Relaxed surfaces of BGa2Fe6 (Fm-3m)

Miller indices refer to the conventional cell with roughly a = 7.5 Å. A slab's termination, or an adsorbate's site, needn't be the most stable one. Unless it was free, the lattice is the bulk crystal's, which may come from another functional.

A (111) slab (2 B, 12 Fe and 4 Ga atoms, net moment 26.7 μB), relaxed in RPBE:
18
Lattice="5.3157 0 0 -2.6578 4.6035 0 0 0 20.7856" pbc="T T F"
Ga 2.658 1.535 6.826
Fe 0 1.632 7.072
Fe -1.245 3.788 7.072
Fe 1.245 3.788 7.072
B 0 0 8.166
Ga 0 3.069 9.294
Fe 1.409 0.814 9.359
Fe 3.907 0.814 9.359
Fe 2.658 2.976 9.359
Fe 2.658 0.093 11.427
Fe 1.409 2.256 11.427
Fe 3.907 2.256 11.427
Ga 0 0 11.492
B 0 3.069 12.62
Fe 0 1.437 13.714
Fe -1.413 3.885 13.714
Fe 1.413 3.885 13.714
Ga 2.658 1.535 13.96

A (111) slab with C added as an adsorbate (6 B, 1 C, 36 Fe and 12 Ga atoms, net moment 76.8 μB), relaxed in RPBE with the first 27 atoms held:
55
Lattice="0 9.207 0 -7.9735 4.6035 0 0 0 20.7856" pbc="T T F"
Ga -2.658 1.535 5.576
Ga -5.316 6.138 5.576
Ga 0 6.138 5.576
Fe 0 1.632 5.822
Fe -6.56 3.788 5.822
Fe -4.071 3.788 5.822
Fe -1.245 3.788 5.822
Fe -2.658 6.235 5.822
Fe -6.729 8.391 5.822
Fe -3.903 8.391 5.822
Fe -1.413 8.391 5.822
Fe -5.316 10.839 5.822
B 0 0 6.916
B -2.658 4.604 6.916
B -5.316 9.207 6.916
Ga -5.316 3.069 8.044
Ga 0 3.069 8.044
Ga -2.658 7.673 8.044
Fe -1.409 0.814 8.109
Fe -2.658 2.976 8.109
Fe -6.564 5.417 8.109
Fe -4.067 5.417 8.109
Fe -1.249 5.417 8.109
Fe -5.316 7.58 8.109
Fe 0 7.58 8.109
Fe -6.725 10.021 8.109
Fe -3.907 10.021 8.109
Fe -3.878 2.239 10.136
Fe 0 4.729 10.136
Fe -4.096 6.842 10.136
Fe -1.393 2.252 10.185
Ga -2.658 4.604 10.237
Fe -5.326 4.683 10.185
Fe -6.581 6.856 10.185
Fe -1.254 6.875 10.185
Ga -5.316 9.207 10.237
Fe -2.647 9.287 10.185
Fe -6.719 11.478 10.185
Ga 0 0 10.253
B -5.257 3.035 11.336
B 0 3.136 11.336
B -2.716 7.639 11.336
Fe 0 1.485 12.449
Fe -6.688 3.861 12.449
Fe -1.286 8.465 12.449
Fe -3.914 3.903 12.467
Fe -1.424 3.866 12.467
Fe -2.636 6.041 12.467
Fe -6.55 8.47 12.467
Fe -4.06 8.507 12.467
Fe -5.337 10.645 12.467
Ga -2.689 1.553 12.601
Ga 0 6.102 12.601
Ga -5.284 6.156 12.601
C 0 0 13.493

A (111) slab with O added as an adsorbate (6 B, 36 Fe, 12 Ga and 1 O atoms, net moment 79.6 μB), relaxed in RPBE with the first 27 atoms held:
55
Lattice="0 9.207 0 -7.9735 4.6035 0 0 0 20.7856" pbc="T T F"
Ga -2.658 1.535 5.576
Ga -5.316 6.138 5.576
Ga 0 6.138 5.576
Fe 0 1.632 5.822
Fe -6.56 3.788 5.822
Fe -4.071 3.788 5.822
Fe -1.245 3.788 5.822
Fe -2.658 6.235 5.822
Fe -6.729 8.391 5.822
Fe -3.903 8.391 5.822
Fe -1.413 8.391 5.822
Fe -5.316 10.839 5.822
B 0 0 6.916
B -2.658 4.604 6.916
B -5.316 9.207 6.916
Ga -5.316 3.069 8.044
Ga 0 3.069 8.044
Ga -2.658 7.673 8.044
Fe -1.409 0.814 8.109
Fe -2.658 2.976 8.109
Fe -6.564 5.417 8.109
Fe -4.067 5.417 8.109
Fe -1.249 5.417 8.109
Fe -5.316 7.58 8.109
Fe 0 7.58 8.109
Fe -6.725 10.021 8.109
Fe -3.907 10.021 8.109
Fe -1.404 2.245 10.176
Fe -3.904 2.254 10.158
Ga -2.658 4.604 10.224
Fe -5.327 4.697 10.176
Fe 0 4.699 10.158
Fe -6.569 6.848 10.176
Fe -4.069 6.858 10.158
Fe -1.242 6.868 10.176
Ga -5.316 9.207 10.224
Fe -2.646 9.301 10.176
Fe -6.732 11.472 10.176
Ga 0 0 10.252
B -5.31 3.066 11.343
B 0 3.076 11.343
B -2.664 7.669 11.343
Fe -1.437 3.84 12.432
Fe -3.929 3.928 12.432
Fe -2.607 6.042 12.432
Fe -6.536 8.443 12.432
Fe -4.044 8.532 12.432
Fe -5.367 10.646 12.432
Fe 0 1.485 12.54
Fe -6.688 3.861 12.54
Fe -1.286 8.465 12.54
Ga -2.743 1.584 12.603
Ga 0 6.04 12.603
Ga -5.231 6.187 12.603
O 0 0 13.735

A (111) slab (6 B, 36 Fe and 12 Ga atoms, net moment 79.7 μB), relaxed in RPBE with the first 27 atoms held:
54
Lattice="0 9.207 0 -7.9735 4.6035 0 0 0 20.7856" pbc="T T F"
Ga -2.658 1.535 5.576
Ga -5.316 6.138 5.576
Ga 0 6.138 5.576
Fe 0 1.632 5.822
Fe -6.56 3.788 5.822
Fe -4.071 3.788 5.822
Fe -1.245 3.788 5.822
Fe -2.658 6.235 5.822
Fe -6.729 8.391 5.822
Fe -3.903 8.391 5.822
Fe -1.413 8.391 5.822
Fe -5.316 10.839 5.822
B 0 0 6.916
B -2.658 4.604 6.916
B -5.316 9.207 6.916
Ga -5.316 3.069 8.044
Ga 0 3.069 8.044
Ga -2.658 7.673 8.044
Fe -1.409 0.814 8.109
Fe -2.658 2.976 8.109
Fe -6.564 5.417 8.109
Fe -4.067 5.417 8.109
Fe -1.249 5.417 8.109
Fe -5.316 7.58 8.109
Fe 0 7.58 8.109
Fe -6.725 10.021 8.109
Fe -3.907 10.021 8.109
Ga 0 0 10.234
Fe -3.906 2.255 10.171
Fe -1.41 2.255 10.171
Ga -2.658 4.604 10.233
Fe -5.316 4.697 10.171
Fe 0 4.697 10.171
Fe -6.564 6.858 10.171
Fe -4.068 6.859 10.171
Fe -1.248 6.859 10.171
Ga -5.316 9.207 10.233
Fe -2.658 9.301 10.171
Fe -6.726 11.462 10.171
B -5.316 3.069 11.356
B 0 3.069 11.356
B -2.658 7.672 11.356
Fe -3.904 3.886 12.449
Fe -1.414 3.883 12.449
Fe -2.656 6.041 12.449
Fe -6.56 8.487 12.449
Fe -4.07 8.49 12.449
Fe -5.317 10.645 12.449
Fe 0 1.438 12.45
Fe -6.728 3.885 12.45
Fe -1.246 8.488 12.45
Ga -2.659 1.535 12.68
Ga -5.315 6.138 12.68
Ga 0 6.137 12.68
